Relaxed structures from a DFT study of the S vacancy at the I2 stacking fault on (0001) in CdS (P63mc)

They can include metastable forms and reference structures, such as a clean host or a free molecule. Learned potentials proposed many of the starting structures, and made any amorphous part.

A guest at one site (Cd96S95), relaxed in r2SCAN:
191
Lattice="12.4917 -7.2121 0 0 14.4242 0 -2.082 -1.202 27.0713" pbc="T T T"
Cd 6.246 -3.604 0.002
Cd 10.412 -3.609 0.009
Cd 8.329 0.001 0
Cd 6.244 3.605 0.014
Cd 10.415 3.607 0.002
Cd 0.002 7.212 0.002
Cd 4.165 7.213 0
Cd 8.331 7.217 0.002
Cd 2.081 10.822 0.009
S 0.001 0.001 2.543
S 4.164 0.002 2.548
S 2.083 3.606 2.548
S 6.239 -3.601 2.557
S 10.416 -3.609 2.564
S 8.321 0.006 2.556
S 6.241 3.604 2.569
S 10.419 3.611 2.557
S 0 7.205 2.556
S 4.165 7.205 2.556
S 8.336 7.219 2.556
S 2.082 10.826 2.564
Cd 10.422 -6.014 3.415
Cd 4.163 -2.391 3.415
Cd 8.328 -2.403 3.387
Cd 2.081 1.202 3.385
Cd 6.236 1.198 3.416
Cd 10.41 1.203 3.388
Cd 0.01 4.802 3.415
Cd 4.155 4.803 3.416
Cd 8.33 4.81 3.386
Cd 2.083 8.415 3.387
Cd 6.247 8.415 3.388
Cd 0.002 12.034 3.415
S 8.33 -2.404 5.94
S 2.082 1.203 5.934
S 10.41 1.203 5.942
S 8.327 4.809 5.94
S 2.082 8.418 5.94
S 6.246 8.416 5.942
S 10.439 -6.024 5.971
S 4.163 -2.37 5.971
S 6.217 1.188 5.972
S 0.027 4.792 5.97
S 4.137 4.793 5.971
S 0.002 12.055 5.971
Cd 6.241 -3.601 6.776
Cd 10.413 -3.606 6.775
Cd 8.323 0.004 6.776
Cd 6.244 3.606 6.774
Cd 10.415 3.611 6.776
Cd 0.001 7.207 6.776
Cd 4.164 7.208 6.776
Cd 8.334 7.216 6.776
Cd 2.082 10.823 6.774
Cd 0.041 0.026 6.875
Cd 4.123 0.025 6.875
Cd 2.082 3.56 6.873
S 6.232 -3.597 9.329
S 10.41 -3.604 9.323
S 8.314 0.011 9.33
S 6.246 3.608 9.322
S 10.424 3.615 9.329
S -0.001 7.198 9.329
S 4.165 7.198 9.329
S 8.342 7.223 9.33
S 2.082 10.82 9.322
S 0.105 0.063 9.438
S 4.058 0.063 9.438
S 2.082 3.487 9.436
Cd 8.328 -2.402 10.144
Cd 8.328 4.81 10.144
Cd 2.082 8.416 10.145
Cd 10.435 -6.015 10.155
Cd 4.157 -2.377 10.153
Cd 6.22 1.198 10.153
Cd 10.41 1.204 10.16
Cd 0.018 4.792 10.155
Cd 4.146 4.792 10.153
Cd 6.246 8.416 10.16
Cd 0.007 12.047 10.153
Cd 2.081 1.206 10.715
S 10.534 -5.995 12.705
S 8.337 -2.408 12.696
S 4.094 -2.305 12.704
S 6.124 1.217 12.704
S 10.409 1.202 12.712
S 0.05 4.696 12.704
S 4.115 4.7 12.703
S 8.319 4.804 12.696
S 2.082 8.426 12.696
S 6.248 8.416 12.712
S 0.069 12.118 12.704
Cd 2.081 -0.813 13.367
Cd 0.357 2.201 13.358
Cd 3.817 2.207 13.362
Cd 8.391 -4.831 13.508
Cd 6.246 -1.2 13.51
Cd 10.462 -1.243 13.508
Cd 8.267 2.381 13.508
Cd 2.081 6.01 13.509
Cd 6.195 5.971 13.508
Cd 10.41 6.013 13.51
Cd 0.009 9.68 13.509
Cd 4.156 9.681 13.508
S 2.083 -1.133 15.938
S 0.061 2.37 15.931
S 4.105 2.371 15.934
S 8.348 -4.823 16.059
S 6.25 -1.203 16.063
S 10.434 -1.21 16.058
S 8.309 2.388 16.058
S 2.083 6.015 16.063
S 6.223 6.002 16.058
S 10.407 6.009 16.063
S -0.004 9.641 16.059
S 4.169 9.641 16.058
Cd 10.472 -3.64 16.825
Cd 6.186 3.572 16.826
Cd 2.083 10.887 16.828
Cd 6.27 -3.606 16.897
Cd 0.006 0.007 16.882
Cd 4.159 0.005 16.883
Cd 8.341 -0.019 16.898
Cd 2.081 3.599 16.883
Cd 10.387 3.606 16.897
Cd 0.012 7.233 16.897
Cd 4.153 7.233 16.898
Cd 8.315 7.193 16.897
S 6.255 -3.607 19.447
S 10.43 -3.616 19.394
S 0.002 0.002 19.43
S 4.164 0.002 19.431
S 8.335 -0.006 19.448
S 2.083 3.606 19.431
S 6.228 3.596 19.395
S 10.401 3.604 19.447
S 0.003 7.22 19.447
S 4.162 7.221 19.448
S 8.322 7.206 19.447
S 2.083 10.841 19.396
Cd 8.348 -4.805 20.267
Cd 2.083 -1.198 20.283
Cd 6.247 -1.201 20.279
Cd 10.419 -1.219 20.27
Cd 0.004 2.404 20.284
Cd 4.162 2.404 20.284
Cd 8.309 2.406 20.27
Cd 2.083 6.011 20.279
Cd 6.238 5.993 20.27
Cd 10.411 6.011 20.275
Cd 0.011 9.632 20.267
Cd 4.155 9.632 20.27
S 8.333 -4.805 22.823
S 2.084 -1.201 22.833
S 6.246 -1.201 22.833
S 10.413 -1.205 22.826
S 0.002 2.405 22.833
S 4.166 2.405 22.834
S 8.322 2.406 22.826
S 2.082 6.01 22.833
S 6.244 6.004 22.826
S 10.412 6.011 22.83
S 0.005 9.619 22.823
S 4.163 9.62 22.827
Cd 6.249 -3.608 23.673
Cd 10.41 -3.606 23.679
Cd 0 0 23.675
Cd 4.166 0.001 23.678
Cd 8.331 0.001 23.67
Cd 2.084 3.608 23.678
Cd 6.246 3.606 23.687
Cd 10.41 3.604 23.664
Cd 0 7.215 23.672
Cd 4.166 7.215 23.67
Cd 8.326 7.214 23.664
Cd 2.082 10.818 23.678
S 6.249 -3.607 26.229
S 10.409 -3.606 26.23
S 0.001 0.001 26.227
S 4.165 0.003 26.23
S 8.33 0.001 26.227
S 2.085 3.606 26.23
S 6.245 3.606 26.24
S 10.412 3.605 26.22
S 0 7.216 26.229
S 4.165 7.214 26.227
S 8.327 7.215 26.22
S 2.081 10.818 26.23
Cd 2.084 -1.202 27.068
Cd 0.001 2.406 27.068
Cd 10.407 6.009 27.061

A guest at one site (Cd96S95), relaxed in r2SCAN:
191
Lattice="12.4917 -7.2121 0 0 14.4242 0 -2.082 -1.202 27.0713" pbc="T T T"
S 6.247 -3.608 2.533
S 10.408 -3.606 2.536
S 0.003 0.001 2.524
S 4.162 0 2.541
S 8.328 0.001 2.54
S 2.081 3.604 2.541
S 6.245 3.605 2.542
S 10.413 3.605 2.548
S -0.001 7.213 2.533
S 4.165 7.211 2.54
S 8.329 7.215 2.548
S 2.082 10.816 2.536
Cd 10.419 -6.01 3.382
Cd 4.165 -2.405 3.379
Cd 8.326 -2.403 3.382
Cd 2.079 1.2 3.385
Cd 6.245 1.201 3.384
Cd 10.409 1.198 3.388
Cd 0 4.809 3.379
Cd 4.163 4.807 3.384
Cd 8.327 4.807 3.384
Cd 2.082 8.412 3.382
Cd 6.243 8.415 3.388
Cd 0.005 12.027 3.382
S 10.423 -6.014 5.938
S 4.164 -2.397 5.934
S 8.325 -2.393 5.938
S 2.085 1.204 5.937
S 6.242 1.204 5.937
S 10.399 1.197 5.942
S 0.006 4.805 5.934
S 4.164 4.804 5.937
S 8.322 4.804 5.938
S 2.09 8.406 5.938
S 6.237 8.407 5.942
S 0.004 12.033 5.938
Cd 6.245 -3.608 6.767
Cd 10.408 -3.604 6.764
Cd 0.015 0.008 6.811
Cd 4.164 0.006 6.791
Cd 8.313 0.007 6.808
Cd 2.087 3.603 6.791
Cd 6.24 3.602 6.792
Cd 10.414 3.609 6.764
Cd -0.002 7.212 6.767
Cd 4.163 7.195 6.808
Cd 8.332 7.214 6.764
Cd 2.083 10.815 6.764
S 6.243 -3.62 9.319
S 10.399 -3.596 9.317
S 4.164 0.003 9.346
S 2.085 3.604 9.346
S 6.244 3.604 9.347
S 10.421 3.616 9.317
S -0.013 7.216 9.319
S 8.342 7.217 9.317
S 2.085 10.804 9.317
S 0.044 0.025 9.368
S 8.284 0.025 9.367
S 4.164 7.162 9.367
Cd 10.422 -6.001 10.156
Cd 4.164 -2.412 10.152
Cd 8.315 -2.398 10.156
Cd 10.398 1.211 10.155
Cd -0.007 4.811 10.152
Cd 8.335 4.812 10.15
Cd 2.081 8.399 10.156
Cd 6.248 8.399 10.155
Cd 0.014 12.026 10.156
Cd 2.127 1.228 10.259
Cd 6.201 1.227 10.259
Cd 4.164 4.757 10.258
S 10.425 -5.996 12.711
S 4.164 -2.405 12.699
S 8.309 -2.398 12.711
S 10.395 1.216 12.71
S 0 4.808 12.699
S 8.329 4.809 12.698
S 2.078 8.394 12.711
S 6.251 8.394 12.71
S 0.02 12.026 12.711
S 2.186 1.262 12.824
S 6.142 1.262 12.824
S 4.164 4.687 12.824
Cd 8.328 -4.808 13.55
Cd 2.092 -1.178 13.544
Cd 6.236 -1.178 13.543
Cd 10.407 -1.2 13.519
Cd 0.026 2.401 13.544
Cd 8.302 2.401 13.542
Cd 2.098 5.989 13.543
Cd 6.231 5.989 13.542
Cd 10.413 6.012 13.519
Cd 0 9.616 13.55
Cd 4.165 9.612 13.519
Cd 4.163 2.403 14.098
S 8.328 -4.808 16.102
S 10.418 -1.207 16.07
S 2.16 -1.104 16.093
S 6.169 -1.104 16.093
S 0.124 2.422 16.093
S 8.206 2.422 16.092
S 2.129 5.894 16.093
S 6.2 5.895 16.092
S 10.402 6.005 16.07
S 0.001 9.616 16.102
S 4.165 9.625 16.07
Cd 4.165 0.409 16.761
Cd 2.438 3.401 16.76
Cd 5.897 3.404 16.764
Cd 10.472 -3.624 16.894
Cd 6.231 -3.544 16.895
Cd 0.001 0 16.883
Cd 8.328 0 16.883
Cd 10.35 3.588 16.895
Cd 0.047 7.167 16.895
Cd 4.164 7.211 16.883
Cd 8.283 7.169 16.895
Cd 2.097 10.88 16.895
S 4.165 0.075 19.333
S 2.147 3.569 19.333
S 6.182 3.569 19.335
S 6.245 -3.589 19.444
S 10.426 -3.613 19.443
S -0.008 -0.005 19.435
S 8.337 -0.005 19.435
S 10.395 3.599 19.444
S 0.015 7.202 19.444
S 4.165 7.221 19.435
S 8.314 7.202 19.444
S 2.084 10.835 19.443
Cd 2.114 -1.165 20.225
Cd 6.216 -1.165 20.226
Cd 0.048 2.413 20.225
Cd 8.282 2.412 20.227
Cd 2.099 5.965 20.226
Cd 6.23 5.966 20.227
Cd 8.328 -4.808 20.264
Cd 10.416 -1.205 20.277
Cd 10.404 6.006 20.278
Cd 0.001 9.616 20.264
Cd 4.164 9.623 20.277
Cd 4.164 2.404 20.363
S 8.328 -4.808 22.819
S 2.095 -1.194 22.788
S 6.235 -1.193 22.79
S 10.408 -1.201 22.828
S 0.014 2.411 22.788
S 8.314 2.41 22.79
S 2.084 5.995 22.79
S 6.245 5.995 22.79
S 10.412 6.011 22.828
S 0.001 9.616 22.819
S 4.164 9.614 22.828
S 4.165 2.404 22.88
Cd 6.248 -3.595 23.649
Cd 10.419 -3.613 23.649
Cd 0.013 0.007 23.639
Cd 8.317 0.007 23.643
Cd 10.401 3.598 23.649
Cd 0.011 7.208 23.649
Cd 4.165 7.198 23.643
Cd 8.317 7.208 23.649
Cd 2.081 10.829 23.649
Cd 4.164 -0.016 23.683
Cd 2.069 3.614 23.683
Cd 6.26 3.614 23.687
S 6.247 -3.603 26.205
S 10.412 -3.609 26.206
S 0.003 0.001 26.197
S 4.164 -0.004 26.229
S 8.327 0.002 26.201
S 2.079 3.608 26.229
S 6.251 3.609 26.234
S 10.407 3.602 26.206
S 0.004 7.211 26.205
S 4.165 7.21 26.201
S 8.323 7.212 26.206
S 2.081 10.821 26.206
Cd 10.41 -1.202 27.046
Cd 10.41 6.01 27.038
Cd 4.164 9.616 27.046
Cd 8.328 -4.808 27.05
Cd 2.075 -1.204 27.06
Cd 6.253 -1.204 27.059
Cd -0.005 2.398 27.06
Cd 4.164 2.404 27.06
Cd 8.334 2.399 27.067
Cd 2.084 6.017 27.059
Cd 6.244 6.017 27.067
Cd 0 9.616 27.05

A guest at one site (Cd96S95), relaxed in r2SCAN:
191
Lattice="12.4917 -7.2121 0 0 14.4242 0 -2.082 -1.202 27.0713" pbc="T T T"
Cd 6.248 -3.608 0.003
Cd 10.413 -3.62 0.034
Cd 0.001 0 0.007
Cd 4.152 0.005 0.035
Cd 8.329 0 0.005
Cd 2.08 3.592 0.035
Cd 6.245 3.605 0.004
Cd 10.421 3.613 0.034
Cd 0 7.214 0.003
Cd 4.165 7.213 0.005
Cd 8.34 7.217 0.034
Cd 2.072 10.827 0.034
S 6.247 -3.607 2.557
S 10.413 -3.641 2.59
S 0.001 0 2.557
S 4.134 0.015 2.59
S 8.329 0 2.559
S 2.081 3.572 2.59
S 6.246 3.606 2.557
S 10.439 3.625 2.59
S 0 7.213 2.556
S 4.165 7.212 2.559
S 8.359 7.228 2.59
S 2.054 10.837 2.59
Cd 4.164 -2.404 3.388
Cd 8.334 -2.408 3.393
Cd 6.24 1.198 3.394
Cd 10.41 1.209 3.394
Cd 0.001 4.807 3.388
Cd 4.158 4.805 3.394
Cd 8.329 4.809 3.387
Cd 2.082 8.421 3.393
Cd 6.253 8.411 3.394
Cd 10.452 -6.034 3.499
Cd 2.041 1.178 3.499
Cd 0.001 12.068 3.499
S 4.174 -2.41 5.937
S 8.348 -2.411 5.946
S 6.231 1.189 5.947
S 10.407 1.222 5.947
S 0.001 4.819 5.936
S 4.145 4.801 5.947
S 8.319 4.802 5.936
S 2.086 8.434 5.947
S 6.262 8.401 5.947
S 10.515 -6.071 6.063
S 1.978 1.142 6.063
S 0.001 12.141 6.064
Cd 6.255 -3.611 6.765
Cd 10.426 -3.625 6.774
Cd 4.141 -0.005 6.775
Cd 8.328 0 6.779
Cd 2.067 3.587 6.774
Cd 6.238 3.601 6.765
Cd 10.418 3.629 6.774
Cd 0.001 7.222 6.765
Cd 4.164 7.212 6.779
Cd 8.353 7.207 6.775
Cd 2.074 10.841 6.774
Cd 0.001 0 7.347
S 10.468 -3.713 9.322
S 6.263 -3.616 9.315
S 4.042 0.004 9.323
S 8.328 0 9.33
S 2.025 3.499 9.323
S 6.23 3.596 9.315
S 10.473 3.708 9.323
S 0.001 7.23 9.315
S 4.165 7.212 9.33
S 8.451 7.216 9.323
S 2.02 10.92 9.322
Cd 10.758 -6.21 9.962
Cd 1.733 1.001 9.961
Cd 0.001 12.415 9.964
Cd 4.174 -2.409 10.131
Cd 8.385 -2.445 10.122
Cd 6.182 1.173 10.122
Cd 10.416 1.27 10.122
Cd 0.001 4.818 10.131
Cd 4.108 4.767 10.122
Cd 8.319 4.803 10.132
Cd 6.31 8.385 10.121
Cd 2.076 8.482 10.122
S 10.471 -6.045 12.538
S 2.021 1.166 12.537
S 0.001 12.09 12.539
S 4.172 -2.409 12.684
S 8.354 -2.413 12.673
S 6.225 1.184 12.673
S 10.405 1.229 12.672
S 0.001 4.816 12.684
S 4.138 4.798 12.673
S 8.321 4.803 12.684
S 2.088 8.44 12.673
S 6.267 8.396 12.672
Cd 8.392 -4.845 13.436
Cd 4.1 2.366 13.435
Cd 0.001 9.688 13.436
Cd 2.076 -1.198 13.488
Cd 6.263 -1.222 13.514
Cd 10.419 -1.178 13.513
Cd 0.001 2.395 13.488
Cd 8.303 2.399 13.513
Cd 2.074 6.034 13.514
Cd 6.229 5.99 13.513
Cd 10.417 6.014 13.487
Cd 4.19 9.611 13.513
S 8.353 -4.823 16.006
S 2.08 -1.201 16.037
S 0.001 2.4 16.037
S 4.138 2.388 16.005
S 10.413 6.011 16.036
S 0.001 9.644 16.006
S 6.253 -1.21 16.066
S 10.413 -1.192 16.065
S 8.318 2.401 16.065
S 2.079 6.019 16.066
S 6.238 6.002 16.065
S 4.175 9.613 16.065
Cd 6.276 -3.624 16.885
Cd 10.413 -3.605 16.888
Cd 0.001 0 16.892
Cd 4.164 -0.003 16.891
Cd 8.328 -0.001 16.913
Cd 2.081 3.607 16.891
Cd 6.215 3.588 16.882
Cd 10.408 3.607 16.887
Cd 0 7.245 16.885
Cd 4.164 7.212 16.913
Cd 8.328 7.209 16.887
Cd 2.085 10.819 16.888
S 6.254 -3.612 19.443
S 10.411 -3.605 19.442
S 0.001 0 19.445
S 4.165 0 19.446
S 2.083 3.606 19.446
S 6.236 3.599 19.439
S 10.41 3.605 19.442
S 0 7.22 19.443
S 8.328 7.212 19.442
S 2.084 10.818 19.442
S 8.329 -0.002 19.464
S 4.163 7.213 19.464
Cd 8.334 -4.81 20.294
Cd 2.083 -1.204 20.288
Cd 6.244 -1.208 20.292
Cd 10.416 -1.202 20.294
Cd 0 2.405 20.288
Cd 4.16 2.401 20.302
Cd 8.323 2.409 20.286
Cd 2.076 6.01 20.292
Cd 6.248 6.003 20.286
Cd 10.41 6.009 20.285
Cd 0.002 9.621 20.294
Cd 4.168 9.621 20.294
S 8.332 -4.808 22.846
S 2.082 -1.205 22.842
S 6.245 -1.204 22.848
S -0.001 2.405 22.842
S 8.326 2.407 22.841
S 2.08 6.009 22.848
S 6.248 6.006 22.841
S 10.41 6.01 22.838
S 0.002 9.618 22.846
S 10.412 -1.205 22.851
S 4.165 2.404 22.856
S 4.163 9.619 22.851
Cd 6.25 -3.608 23.693
Cd 10.412 -3.609 23.7
Cd 0.001 0 23.682
Cd 4.161 -0.004 23.692
Cd 8.328 0.003 23.686
Cd 2.078 3.605 23.692
Cd 6.249 3.607 23.701
Cd 10.409 3.606 23.683
Cd 0.001 7.216 23.693
Cd 4.167 7.21 23.686
Cd 8.328 7.21 23.683
Cd 2.081 10.82 23.701
S 6.256 -3.611 26.247
S -0.001 -0.001 26.235
S 4.156 -0.007 26.247
S 8.327 0.01 26.242
S 2.073 3.602 26.247
S 10.41 3.608 26.235
S 0.002 7.222 26.247
S 4.173 7.206 26.242
S 8.33 7.21 26.235
S 10.411 -3.613 26.256
S 6.252 3.609 26.256
S 2.077 10.821 26.256

A guest at one site (Cd96S95), relaxed in r2SCAN:
191
Lattice="12.4917 -7.2121 0 0 14.4242 0 -2.082 -1.202 27.0713" pbc="T T T"
Cd 10.425 -3.627 0.013
Cd 4.139 -0.002 0.012
Cd 8.328 0 0.019
Cd 2.068 3.585 0.012
Cd 10.421 3.63 0.012
Cd 4.164 7.212 0.019
Cd 8.354 7.21 0.013
Cd 2.072 10.841 0.012
Cd 0.001 0 0.589
S 6.261 -3.614 2.543
S 6.232 3.598 2.543
S 0.001 7.23 2.543
S 10.464 -3.716 2.561
S 4.041 0.01 2.561
S 8.328 0 2.57
S 2.029 3.497 2.561
S 10.479 3.708 2.561
S 4.165 7.213 2.57
S 8.452 7.222 2.562
S 2.014 10.92 2.561
Cd 10.759 -6.21 3.219
Cd 1.734 1.003 3.218
Cd 0 12.422 3.217
Cd 4.172 -2.407 3.355
Cd 8.379 -2.446 3.36
Cd 6.183 1.18 3.36
Cd 10.422 1.268 3.36
Cd 0.001 4.818 3.355
Cd 4.113 4.766 3.36
Cd 8.32 4.804 3.355
Cd 6.31 8.392 3.36
Cd 2.071 8.481 3.36
S 10.475 -6.046 5.794
S 2.019 1.166 5.793
S 0.001 12.095 5.793
S 4.174 -2.409 5.905
S 8.344 -2.413 5.91
S 6.23 1.194 5.91
S 10.411 1.221 5.909
S 0.001 4.82 5.906
S 4.149 4.799 5.91
S 8.319 4.803 5.906
S 2.082 8.433 5.91
S 6.262 8.407 5.909
Cd 10.427 -3.652 6.692
Cd 6.255 -3.61 6.744
Cd 4.116 0.01 6.692
Cd 8.328 0.001 6.732
Cd 2.066 3.56 6.692
Cd 6.238 3.602 6.743
Cd 10.443 3.644 6.691
Cd 0.001 7.223 6.744
Cd 4.165 7.213 6.732
Cd 8.377 7.222 6.691
Cd 2.051 10.856 6.691
Cd 0.001 0.001 6.823
S 6.245 -3.604 9.294
S 10.411 -3.62 9.256
S 0.001 0.001 9.342
S 4.15 0.007 9.256
S 8.328 0.002 9.287
S 2.081 3.591 9.256
S 6.248 3.607 9.294
S 10.424 3.615 9.254
S 0.001 7.211 9.294
S 4.165 7.212 9.287
S 8.342 7.221 9.255
S 2.07 10.827 9.255
Cd 10.398 -6.002 10.148
Cd 4.153 -2.397 10.105
Cd 8.339 -2.407 10.115
Cd 6.236 1.196 10.115
Cd 10.41 1.214 10.115
Cd 0 4.795 10.105
Cd 4.153 4.803 10.115
Cd 8.341 4.816 10.101
Cd 2.084 8.426 10.115
Cd 6.256 8.409 10.115
Cd 0.001 12.006 10.148
Cd 2.095 1.21 10.153
S 10.408 -6.007 12.695
S 4.164 -2.403 12.665
S 8.332 -2.403 12.673
S 2.086 1.205 12.7
S 6.242 1.2 12.673
S 10.41 1.205 12.673
S 0 4.808 12.665
S 4.16 4.806 12.673
S 8.33 4.81 12.661
S 2.085 8.418 12.673
S 6.249 8.413 12.673
S 0.001 12.017 12.695
Cd 8.322 -4.802 13.529
Cd 2.088 -1.206 13.53
Cd 6.247 -1.204 13.519
Cd 10.413 -1.2 13.521
Cd 0 2.412 13.53
Cd 4.172 2.409 13.537
Cd 8.324 2.406 13.513
Cd 2.08 6.012 13.519
Cd 6.246 6.007 13.513
Cd 10.405 6.008 13.526
Cd 0.002 9.609 13.528
Cd 4.167 9.618 13.521
S 8.328 -4.805 16.082
S 2.084 -1.205 16.083
S 6.246 -1.202 16.076
S 10.411 -1.203 16.079
S -0.002 2.408 16.083
S 4.169 2.407 16.091
S 8.326 2.406 16.07
S 2.082 6.011 16.077
S 6.247 6.008 16.07
S 10.409 6.01 16.079
S 0.003 9.615 16.082
S 4.163 9.618 16.079
Cd 6.246 -3.605 16.93
Cd 10.408 -3.606 16.937
Cd 0.001 0.001 16.921
Cd 4.164 -0.001 16.93
Cd 8.328 0.004 16.922
Cd 2.081 3.607 16.93
Cd 6.253 3.61 16.937
Cd 10.409 3.603 16.919
Cd 0 7.212 16.929
Cd 4.168 7.211 16.922
Cd 8.325 7.213 16.92
Cd 2.081 10.817 16.937
S 6.254 -3.609 19.484
S 10.41 -3.611 19.493
S -0.002 -0.001 19.474
S 4.157 -0.005 19.484
S 8.328 0.011 19.478
S 2.074 3.603 19.484
S 6.253 3.611 19.492
S 10.41 3.608 19.472
S 0.001 7.221 19.484
S 4.173 7.207 19.478
S 8.329 7.212 19.472
S 2.077 10.821 19.493
Cd 8.33 -4.821 20.341
Cd 2.07 -1.197 20.342
Cd 6.248 -1.201 20.313
Cd 10.409 -1.199 20.313
Cd -0.002 2.392 20.342
Cd 4.164 2.404 20.312
Cd 8.339 2.412 20.342
Cd 2.084 6.011 20.313
Cd 6.258 6.016 20.342
Cd 10.409 6.01 20.314
Cd -0.01 9.625 20.341
Cd 4.165 9.614 20.313
S 8.33 -4.842 22.898
S 2.052 -1.186 22.898
S 6.247 -1.201 22.867
S 10.41 -1.201 22.866
S -0.002 2.37 22.898
S 4.165 2.405 22.866
S 8.357 2.423 22.898
S 2.083 6.011 22.867
S 6.277 6.026 22.898
S 10.41 6.01 22.864
S -0.028 9.636 22.897
S 4.164 9.616 22.866
Cd 6.253 -3.609 23.701
Cd 10.41 -3.608 23.697
Cd 4.158 -0.004 23.701
Cd 8.328 0.008 23.702
Cd 2.076 3.603 23.701
Cd 6.248 3.608 23.697
Cd 0.001 7.22 23.701
Cd 4.171 7.208 23.702
Cd 2.081 10.819 23.697
Cd -0.042 -0.024 23.806
Cd 10.41 3.655 23.806
Cd 8.37 7.188 23.807
S 10.41 -3.598 26.246
S 6.24 3.603 26.246
S 2.089 10.815 26.246
S 6.267 -3.612 26.254
S 4.149 -0.015 26.254
S 8.323 0.021 26.255
S 2.062 3.6 26.254
S 0.006 7.233 26.254
S 4.18 7.198 26.255
S -0.106 -0.061 26.371
S 10.41 3.729 26.371
S 8.435 7.151 26.372
Cd 4.173 -4.812 27.065
Cd 4.156 2.399 27.065
Cd -2.081 6.021 27.065
